Relaxed structures: amorphous Ge38Sb32Te18Se12

A learned potential made each cell by melting and quenching, and DFT then relaxed it at 0 K.

A cell of the glass, with its volume free (38 Ge, 32 Sb, 12 Se and 18 Te atoms), relaxed in r2SCAN+rVV10:
100
Lattice="14.2436 0 0 0 14.2436 0 0 0 14.2436" pbc="T T T"
Sb 2.783 2.793 0.148
Sb 0.087 3.939 0.285
Te 3.346 7.639 0.432
Ge 8.625 13.654 0.613
Ge 4.681 12.73 0.782
Ge 5.84 7.915 1.065
Te 12.462 0.023 1.201
Sb 2.078 14.023 1.209
Se 13.89 10.679 1.485
Ge 9.756 5.875 1.604
Ge 11.279 10.46 1.602
Ge 12.37 7 1.653
Sb 6.91 5.523 1.766
Ge 0.172 5.806 2.183
Ge 10.467 12.844 2.223
Ge 4.045 3.287 2.452
Ge 0.051 12.853 2.514
Sb 6.657 2.573 2.651
Ge 2.373 6.81 2.694
Se 4.113 11.278 2.706
Ge 5.808 9.624 2.871
Te 8.316 10.421 2.971
Te 6.776 13.894 3.088
Sb 12.813 2.431 3.155
Se 10.267 3.187 3.175
Te 2.14 1.487 3.5
Sb 12.083 8.74 3.669
Se 1.866 8.793 4.009
Ge 3.449 5.039 4.069
Te 9.695 7.091 4.09
Sb 9.357 14.144 4.422
Te 13.608 4.931 4.542
Sb 5.926 5.832 4.514
Ge 5.621 8.408 5.076
Ge 14.176 13.075 5.059
Ge 10.568 4.691 5.241
Ge 8.675 11.636 5.307
Te 12.41 0.755 5.436
Sb 2.525 13.652 5.585
Ge 1.834 4.241 5.914
Ge 13.876 7.661 5.909
Ge 3.247 8.571 5.961
Sb 7.901 4.522 6.295
Te 6.217 11.826 6.273
Sb 5.684 0.655 6.392
Se 12.888 11.509 6.409
Sb 9.996 9.751 6.665
Te 4.394 3.268 6.853
Sb 8.282 1.729 6.953
Sb 7.489 8.209 7.014
Ge 0.106 9.743 7.299
Sb 2.557 10.849 7.34
Te 1.902 6.637 7.351
Se 12.065 6.7 7.373
Te 0.137 2.484 7.74
Ge 2.382 0.877 7.93
Ge 6.316 10.169 8.368
Sb 4.987 6.115 8.609
Se 9.317 13.474 8.654
Te 10.874 3.254 8.815
Se 5.196 14.211 8.902
Sb 7.805 5.565 9.047
Ge 9.877 11.154 8.957
Sb 12.881 13.933 9.095
Te 1.285 13.054 9.387
Ge 3.95 3.773 9.485
Ge 4.095 10.197 9.515
Ge 12.674 7.19 9.595
Ge 13.555 9.552 9.64
Ge 1.413 3.635 9.707
Sb 7.975 2.717 9.865
Ge 12.048 11.452 10.082
Ge 5.403 1.92 10.345
Sb 8.01 9.97 10.373
Se 10.44 7.151 10.531
Ge 14 5.294 10.63
Te 4.318 7.819 10.835
Ge 8.283 14.12 10.775
Sb 12.185 3.419 11.182
Sb 4.26 12.345 11.263
Se 1.571 1.883 11.397
Te 1.155 9.809 11.48
Ge 6.952 12.116 11.507
Sb 13.425 0.846 11.743
Ge 8.344 3.624 12.491
Sb 4.292 4.326 12.453
Te 10.325 13.851 12.563
Ge 4.772 1.379 12.742
Sb 11.422 11.134 12.697
Sb 0.907 6.141 12.842
Ge 10.938 6.667 12.799
Sb 6.986 7.876 12.809
Sb 14.192 11.878 13.129
Ge 6.64 5.219 13.279
Se 3.612 11.117 13.44
Sb 13.06 8.034 13.526
Sb 10.709 4.104 13.678
Te 7.329 11.483 14.006
Sb 7.194 1.725 14.087
Se 9.385 7.927 14.205

A cell of the glass, with its volume free (38 Ge, 32 Sb, 12 Se and 18 Te atoms), relaxed in r2SCAN+rVV10:
100
Lattice="14.3809 0 0 0 14.3809 0 0 0 14.3809" pbc="T T T"
Sb 1.107 3.231 0.024
Te 7.821 3.387 0.102
Te 6.567 7.371 0.242
Te 4.767 11.762 0.221
Sb 12.24 8.175 0.307
Ge 10.667 11.916 0.346
Sb 4.032 3 0.426
Sb 0.727 13.363 0.765
Ge 0.022 9.689 0.95
Te 11.867 0.894 1.44
Se 1.346 6.82 1.374
Ge 0.057 1.373 1.633
Ge 3.185 13.185 1.794
Ge 4.083 1.024 2.282
Ge 0.923 4.642 2.304
Ge 9.52 6.268 2.304
Sb 6.576 10.844 2.302
Ge 13.69 11.65 2.312
Sb 10.537 3.809 2.652
Ge 11.241 7.999 2.761
Ge 11.309 12.033 2.765
Te 6.599 0.792 3.037
Sb 4.08 9.447 2.968
Sb 7.069 6.965 3.213
Sb 3.575 4.515 3.281
Ge 13.002 4.728 3.339
Te 6.561 4.245 3.613
Sb 0.907 8.113 3.59
Ge 3.007 11.738 3.78
Sb 9.847 9.99 3.909
Ge 0.557 1.62 4.054
Ge 6.444 12.828 4.182
Ge 2.994 2.041 4.293
Ge 12.901 6.974 4.254
Ge 0.632 11.798 4.317
Sb 10.317 14.234 4.265
Sb 9.354 2.686 5.059
Ge 13.607 3.339 5.206
Sb 2.613 6.41 5.269
Ge 0.152 13.965 5.315
Te 4.485 8.479 5.589
Te 8.945 6.798 5.742
Sb 4.426 12.454 5.878
Sb 8.541 12.606 5.863
Se 0.027 10.299 6.093
Ge 12.227 13.874 6.108
Ge 3.724 0.65 6.28
Ge 10.53 8.881 6.349
Ge 11.551 3.026 6.492
Ge 12.474 7.171 6.709
Sb 1.137 3.931 6.924
Sb 12.192 11.319 7.042
Sb 8.078 0.59 7.501
Se 6.765 10.149 7.452
Sb 1.551 14.097 7.584
Sb 0.636 6.8 7.677
Ge 11.376 5.172 7.765
Te 6.96 3.883 7.938
Sb 11.732 1.032 8.23
Ge 8.94 5.752 8.196
Ge 8.982 9.576 8.221
Sb 5.36 1.283 8.298
Se 4.003 6.577 8.611
Sb 0.06 1.881 8.703
Te 1.602 9.59 9.122
Se 12.92 12.288 9.333
Ge 4.882 4.435 9.64
Ge 5.667 10.303 9.571
Se 8.744 7.704 9.719
Sb 4.688 12.767 9.788
Se 12.487 4.576 9.881
Ge 3.934 8.544 9.913
Ge 0.327 5.582 10.045
Ge 9.216 11.168 10.126
Te 8.702 13.794 10.134
Sb 1.921 12.423 10.394
Se 2.086 3.975 10.545
Se 12.197 8.742 10.49
Se 9.419 3.716 10.937
Ge 11.542 11.014 10.891
Ge 0.046 9.075 11.279
Se 6.323 5.583 11.426
Ge 0.298 2.457 11.496
Sb 7.296 10.223 11.719
Te 12.59 0.209 11.926
Ge 7.205 3.214 11.881
Sb 10.476 5.818 12.135
Te 2.039 0.451 12.224
Te 4.567 1.708 12.184
Sb 6.534 13.067 12.156
Te 0.557 6.792 12.323
Se 3.976 8.605 12.309
Ge 12.418 12.162 12.912
Sb 0.523 11.097 12.964
Sb 4.414 6.152 13.157
Sb 10.617 1.878 13.378
Te 12.119 4.28 13.851
Te 9.832 9.556 13.992
Ge 8.781 5.826 14.314
Te 8.76 13.576 14.327

A cell of the glass, with its volume free (38 Ge, 32 Sb, 12 Se and 18 Te atoms), relaxed in r2SCAN+rVV10:
100
Lattice="14.3267 0 0 0 14.3267 0 0 0 14.3267" pbc="T T T"
Sb 10.103 7.093 0.452
Sb 7.252 7.287 0.467
Sb 2.427 10.275 0.527
Ge 3.642 2.295 0.687
Sb 13.238 13.315 0.901
Ge 3.683 14.147 0.895
Ge 13.939 3.22 0.954
Ge 6.107 2.944 1.187
Se 10.513 10.174 1.163
Se 3.5 5.749 1.339
Ge 12.862 10.692 1.584
Ge 5.98 13.559 1.696
Sb 9.383 2.417 1.77
Sb 1.579 12.888 1.995
Se 6.191 11.207 2.063
Te 9.661 13.716 2.099
Ge 1.82 3.096 2.184
Ge 12.069 2.486 2.395
Sb 9.172 5.374 2.476
Ge 5.23 4.82 2.661
Te 13.142 6.609 2.954
Ge 2.475 8.993 2.968
Sb 6.718 6.936 3.314
Sb 12.669 0.147 3.572
Sb 1.149 0.884 3.691
Ge 1.361 6.914 3.847
Ge 9.317 10.872 3.753
Te 5.978 0.45 4.04
Ge 13.248 10.251 4.012
Ge 1.285 10.981 3.983
Ge 12.523 4.231 4.115
Ge 1.924 4.513 4.181
Se 9.976 8.417 4.241
Sb 8.133 2.413 4.475
Te 4.514 8.641 4.473
Te 4.315 4.04 5.058
Se 10.464 4.862 5.166
Ge 12.525 8.114 5.179
Te 11.502 11.767 5.262
Sb 10.03 0.481 5.52
Sb 3.136 11.858 5.711
Sb 0.092 3.52 5.861
Ge 2.271 0.106 5.988
Te 7.379 10.73 5.998
Se 0.909 7.592 6.158
Ge 8.966 8.615 6.428
Te 7.615 6.322 6.537
Ge 4.43 1.137 6.819
Sb 7.81 13.502 6.905
Ge 14.099 5.749 7.309
Ge 11.639 6 7.268
Se 0.266 14.026 7.321
Sb 10.771 2.194 7.743
Ge 1.329 11.911 7.722
Sb 2.876 4.712 8.005
Sb 10.984 8.539 8.141
Se 14.076 10.183 8.066
Sb 4.501 7.086 8.244
Te 4.949 13.217 8.285
Te 8.027 2.51 8.495
Sb 11.714 11.449 8.555
Ge 8.26 5.151 8.894
Sb 4.379 2.585 9.133
Ge 11.267 14.266 9.266
Te 8.941 12.936 9.42
Te 6.292 10.138 9.542
Ge 2.875 12.274 9.563
Se 0.244 2.446 9.671
Sb 10.826 5.037 9.705
Sb 0.738 5.102 9.967
Ge 6.245 6.07 10.035
Sb 2.759 7.955 10.367
Ge 3.916 10.315 10.606
Ge 2.371 1.749 10.683
Sb 10.507 7.724 10.916
Se 13.099 7.418 11.013
Ge 2.102 13.718 11.32
Te 11.37 10.787 11.426
Ge 8.493 1.966 11.476
Sb 6.983 8.198 11.46
Sb 14.105 9.97 11.512
Ge 12.898 3.09 11.706
Te 10.995 0.943 11.76
Te 14.068 12.973 11.832
Te 5.59 0.353 11.856
Sb 4.981 4.679 11.908
Te 9.182 4.278 12.645
Sb 4.369 7.406 12.705
Sb 1.662 5.41 12.849
Ge 2.304 2.836 12.927
Ge 4.339 10.798 12.994
Ge 3.782 13.218 13.005
Se 8.038 12.079 13.056
Se 0.1 1.712 13.427
Ge 6.83 4.7 13.826
Sb 7.49 0.234 13.944
Te 13.322 5.323 13.854
Ge 6.588 10.318 14.145
Ge 10.366 12.368 14.121
Sb 14.25 9.012 14.272

A cell of the glass, with its volume free (38 Ge, 32 Sb, 12 Se and 18 Te atoms), relaxed in r2SCAN+rVV10:
100
Lattice="14.367 0 0 0 14.367 0 0 0 14.367" pbc="T T T"
Sb 12.94 0.055 0.015
Sb 4.041 12.719 0.346
Sb 11.34 11.044 0.513
Ge 9.381 14.346 0.47
Sb 9.146 9.055 0.62
Ge 13.395 9.445 1.085
Sb 3.888 5.349 1.373
Se 6.874 6.67 1.382
Ge 7.249 0.624 1.486
Sb 1.182 4.268 1.528
Se 7.444 10.854 1.616
Sb 2.651 0.439 1.815
Ge 7.174 3.042 1.79
Sb 0.375 13.112 1.869
Ge 10.588 13.002 2.194
Se 12.202 2.118 2.504
Sb 12.159 5.985 2.474
Ge 0.888 8.386 2.511
Ge 4.069 9.463 2.635
Se 5.112 3.323 2.871
Sb 10.194 8.036 3.137
Ge 8.575 12.061 3.326
Ge 8.119 6.384 3.43
Se 1.826 10.361 3.523
Te 3.656 6.963 3.651
Ge 11.893 0.047 3.759
Sb 4.538 12.654 3.925
Te 8.686 3.821 3.97
Ge 11.471 3.829 4.036
Sb 6.99 14.129 3.982
Ge 13.781 7.31 4.117
Sb 1.96 3.594 4.291
Ge 14.221 13.903 4.394
Te 5.516 10.174 4.831
Se 11.551 10.77 5.055
Ge 0.246 1.815 5.305
Ge 9.117 10.681 5.334
Te 9.989 0.558 5.514
Te 6.638 7.006 5.551
Sb 1.1 6.014 5.661
Ge 12.482 8.655 5.752
Ge 0.063 11.743 5.763
Ge 12.661 3.046 6.206
Te 10.68 6.731 6.362
Se 3.797 1.201 6.505
Ge 8.646 8.478 6.531
Ge 4.114 13.211 6.477
Sb 3.913 4.651 7.23
Ge 2.084 12.131 7.322
Ge 1.535 1.466 7.405
Ge 13.882 4.807 7.394
Te 7.542 2.653 7.507
Sb 9.227 12.195 7.597
Sb 11.437 1.276 7.817
Te 12.967 13.102 7.924
Te 13.693 9.142 8.001
Sb 6.257 12.711 8.118
Ge 1.596 3.76 8.287
Te 2.981 9.815 8.265
Sb 5.929 9.844 8.278
Sb 8.183 5.15 8.694
Ge 5.195 2.833 8.776
Sb 9.578 9.619 8.782
Ge 0.999 13.828 8.795
Sb 12.621 6.637 8.93
Se 4.401 6.259 9.275
Ge 6.019 4.661 10.234
Sb 3.782 1.255 10.525
Te 10.303 4.653 10.583
Ge 5.189 13.331 10.576
Te 0.737 6.784 10.675
Sb 7.479 10.062 10.806
Sb 1.761 4.125 10.894
Te 10.619 13.394 11.03
Se 7.724 1.682 11.057
Sb 1.851 10.217 11.141
Te 13.562 2.959 11.217
Ge 10.15 1.705 11.422
Te 11.657 9.277 11.442
Sb 1.373 13.722 11.448
Se 7.678 7.537 11.509
Ge 10.07 7.142 11.599
Sb 3.717 8.108 11.85
Ge 3.759 11.913 12.08
Ge 6.964 14.068 12.104
Sb 13.287 12.257 12.485
Sb 5.324 4.795 12.822
Ge 0.377 1.347 12.917
Ge 4.37 2.249 13.035
Sb 8.887 12.449 12.992
Te 5.415 9.945 13.173
Ge 0.154 6.113 13.262
Ge 12.8 7.949 13.539
Se 10.133 2.057 13.881
Se 10.779 6.578 13.857
Ge 5.628 0.349 14.034
Te 0.945 10.741 14.004
Sb 7.884 4.716 14.196
Ge 2.182 2.273 14.318
Te 2.26 7.593 14.267

A cell of the glass, with its volume free (38 Ge, 32 Sb, 12 Se and 18 Te atoms), relaxed in r2SCAN+rVV10:
100
Lattice="14.3378 0 0 0 14.3378 0 0 0 14.3378" pbc="T T T"
Ge 8.172 9.113 0.013
Ge 4.394 9.666 0.327
Te 4.388 14.306 0.261
Sb 13.014 11.397 0.404
Sb 13.755 5.604 0.699
Ge 6.555 12.893 0.651
Sb 1.412 7.673 0.809
Se 3.352 3.789 1.228
Ge 9.31 1.964 1.287
Te 0.513 1.25 1.437
Te 6.794 2.877 1.564
Ge 1.101 3.796 1.908
Sb 11.902 9.446 2.221
Sb 9.112 10.318 2.211
Sb 1.477 12.09 2.165
Sb 4.063 6.179 2.259
Sb 6.991 5.786 2.411
Se 11.306 13.925 2.514
Ge 1.638 9.467 2.838
Te 11.442 3.677 2.858
Te 4.301 9.33 2.935
Ge 12.798 1.391 3.04
Sb 6.519 12.263 3.243
Ge 7.803 8.322 3.593
Ge 3.778 12.665 3.733
Te 13.673 6.466 4.082
Sb 7.082 0.673 4.191
Ge 1.09 4.526 4.281
Sb 12.664 11.35 4.321
Ge 9.709 14.029 4.399
Te 3.471 0.938 4.584
Sb 3.526 5.372 5.007
Ge 0.85 8.437 4.993
Te 9.852 7.443 5.117
Se 6.555 9.527 5.318
Sb 9.976 11.527 5.314
Ge 10.571 3.661 5.373
Sb 13.702 0.954 5.498
Sb 7.912 3.781 5.615
Se 3.606 11.494 5.844
Se 2.788 7.571 6.141
Ge 14.319 3.465 6.194
Sb 10.976 1.16 6.274
Te 13.437 9.658 6.559
Se 7.006 13.711 6.586
Ge 8.394 9.185 6.83
Sb 12.313 5.134 6.869
Sb 0.789 13.009 7.162
Sb 2.964 0.63 7.347
Ge 8.92 5.912 7.277
Ge 4.826 12.969 7.368
Te 5.21 3.038 7.742
Se 6.861 7.292 7.792
Ge 10.983 11.742 7.819
Sb 7.821 2.083 7.98
Sb 1.532 3.656 8.404
Ge 11.213 14.091 8.595
Se 0.716 6.177 8.776
Se 11.729 3.526 8.912
Sb 5.686 10.884 8.874
Ge 13.639 0.048 9.02
Sb 8.626 11.217 9.12
Te 10.779 7.642 9.202
Ge 2.198 9.045 9.26
Te 2.08 11.829 9.536
Ge 13.793 2.484 9.617
Te 8.351 4.28 9.928
Ge 5.736 4.935 9.856
Sb 12.555 10.69 10.074
Ge 3.827 1.989 10.22
Ge 6.787 7.266 10.328
Ge 8.805 8.831 10.424
Te 5.859 0.144 10.65
Ge 10.085 0.554 10.76
Ge 13.732 6.368 10.832
Sb 4.401 8.526 11.006
Ge 11.245 5.823 11.247
Sb 0.216 8.898 11.185
Sb 14.168 12.985 11.21
Ge 5.326 10.992 11.561
Sb 8.568 12.775 11.55
Ge 8.56 2.359 11.775
Te 4.674 3.818 12.023
Ge 14.028 2.812 12.06
Te 1.715 1.126 12.188
Sb 3.491 12.831 12.285
Se 11.848 0.237 12.47
Sb 11.062 11.366 12.458
Te 0.992 5.114 12.607
Ge 9.849 9.077 12.626
Ge 6.37 1.621 13.025
Se 11.429 7.421 13.222
Te 10.046 3.693 13.507
Sb 4.387 7.184 13.621
Ge 0.489 9.707 13.703
Ge 6.451 10.743 13.752
Ge 12.348 2.261 13.873
Sb 7.25 6.606 13.986
Ge 2.454 11.148 14.146
Se 8.371 14.254 14.121

A cell of the glass, with its volume free (38 Ge, 32 Sb, 12 Se and 18 Te atoms), relaxed in r2SCAN+rVV10:
100
Lattice="14.3059 0 0 0 14.3059 0 0 0 14.3059" pbc="T T T"
Sb 2.438 0.327 0.175
Sb 9.287 4.648 0.177
Sb 6.516 5.371 0.507
Se 12.079 9.758 0.815
Sb 6.284 13.448 0.773
Sb 3.917 11.799 1.012
Ge 10.463 0.763 1.085
Te 5.701 9.37 1.161
Te 1.527 9.495 1.159
Sb 2.092 5.699 1.311
Ge 5.523 3.074 1.473
Te 13.045 6.385 1.573
Se 13.74 12.996 1.687
Sb 9.319 12.755 1.795
Ge 13.904 2.579 1.969
Ge 3.467 7.95 2.05
Ge 9.437 2.762 2.083
Ge 11.802 11.69 2.225
Ge 1.858 1.793 2.274
Ge 12.519 0.61 2.379
Sb 10.281 6.388 2.358
Ge 3.379 3.704 2.511
Te 7.089 6.33 3.118
Se 8.945 9.65 3.213
Sb 7.167 1.969 3.27
Sb 13.984 8.485 3.445
Ge 6.623 9.991 3.648
Ge 10.814 4.091 3.703
Ge 13.332 3.965 3.92
Sb 1.092 6.027 4.047
Sb 5.705 12.503 4.018
Sb 1.653 0.19 4.379
Sb 8.453 13.381 4.596
Te 3.637 7.354 4.745
Ge 11.816 11.702 4.738
Te 11.632 0.098 4.842
Sb 3.808 4.001 5.142
Sb 7.034 4.228 5.086
Te 1.426 10.807 5.066
Te 4.132 1.165 5.3
Se 12.184 8.355 5.568
Sb 9.431 10.817 5.592
Sb 14.131 1.995 5.792
Te 6.567 8.605 5.925
Sb 9.795 3.75 6.119
Ge 13.554 11.274 6.51
Ge 2.51 8.954 6.612
Te 4.752 12.324 6.697
Sb 9.902 6.548 6.848
Ge 1.895 3.26 6.922
Ge 4.723 9.803 7.422
Se 0.688 5.245 7.61
Ge 12.748 4.129 7.681
Sb 5.812 2.68 7.781
Ge 13.002 9.125 7.763
Se 10.578 12.166 8.024
Se 14.21 13.165 8.048
Sb 7.009 0.029 8.225
Ge 0.983 8.181 8.425
Te 4.104 6.24 8.629
Se 11.76 6.191 8.651
Sb 11.758 0.199 8.908
Ge 3.33 2.506 8.933
Sb 7.894 6.427 8.95
Se 7.937 9.921 8.935
Se 2.972 0.136 9.281
Ge 7.611 3.791 9.458
Te 2.062 10.405 9.638
Ge 8.752 12.117 9.621
Ge 13.844 11.361 9.743
Sb 9.056 1.436 9.793
Ge 5.684 9.758 9.78
Ge 11.373 9.294 9.947
Te 13.138 2.771 10.006
Ge 5.148 14.156 10.179
Sb 1.765 6.079 10.268
Ge 5.545 7.341 10.744
Sb 9.878 7.051 10.975
Ge 5.439 11.89 11.184
Sb 2.917 3.552 11.405
Ge 10.433 11.335 11.535
Ge 11.666 13.628 11.543
Sb 10.81 3.512 11.704
Te 6.228 4.109 11.656
Te 13.28 8.323 11.73
Ge 5.774 1.502 11.965
Sb 1.037 1.507 12.168
Te 14.107 12.606 12.207
Ge 1.758 9.64 12.365
Sb 8.247 0.705 12.495
Te 3.367 7.456 12.48
Te 7.851 8.199 12.605
Se 3.498 11.692 12.646
Ge 7.244 12.521 12.757
Ge 12.454 10.528 12.864
Ge 11.466 1.265 13.16
Se 12.654 4.731 13.191
Sb 8.886 10.641 13.685
Ge 13.513 2.586 13.83
Ge 4.877 1.269 14.219
